Relaxed structures from a DFT study of the gas-phase ligand exchange Ir(CH2CHCH2)(CO)3 + SiH2Cl2 → IrCl(CO)3 + SiH2ClCH2CHCH2

They can include metastable forms and fragments. Learned potentials proposed many of the starting structures.

The products' complex (6 C, 2 Cl, 7 H, 1 Ir, 3 O and 1 Si atoms, singlet), relaxed in ωB97X-D3(BJ):
20
pbc="F F F"
Ir 0.901 0.705 0.684
C -0.912 -1.494 -0.779
H -1.05 -2.077 -1.707
H -0.715 -2.21 0.033
C 0.256 -0.549 -0.97
H 0.142 0.063 -1.872
C 1.607 -0.868 -0.59
H 2.429 -0.576 -1.251
H 1.788 -1.783 -0.018
C 2.416 0.993 1.951
O 3.287 1.09 2.668
C -0.595 1.793 1.397
O -1.446 2.404 1.83
C 1.41 1.987 -0.592
O 1.713 2.741 -1.389
Cl 0.227 -0.982 2.229
Si -2.513 -0.631 -0.38
H -2.583 -0.165 1.019
H -3.68 -1.493 -0.683
Cl -2.679 1.051 -1.579
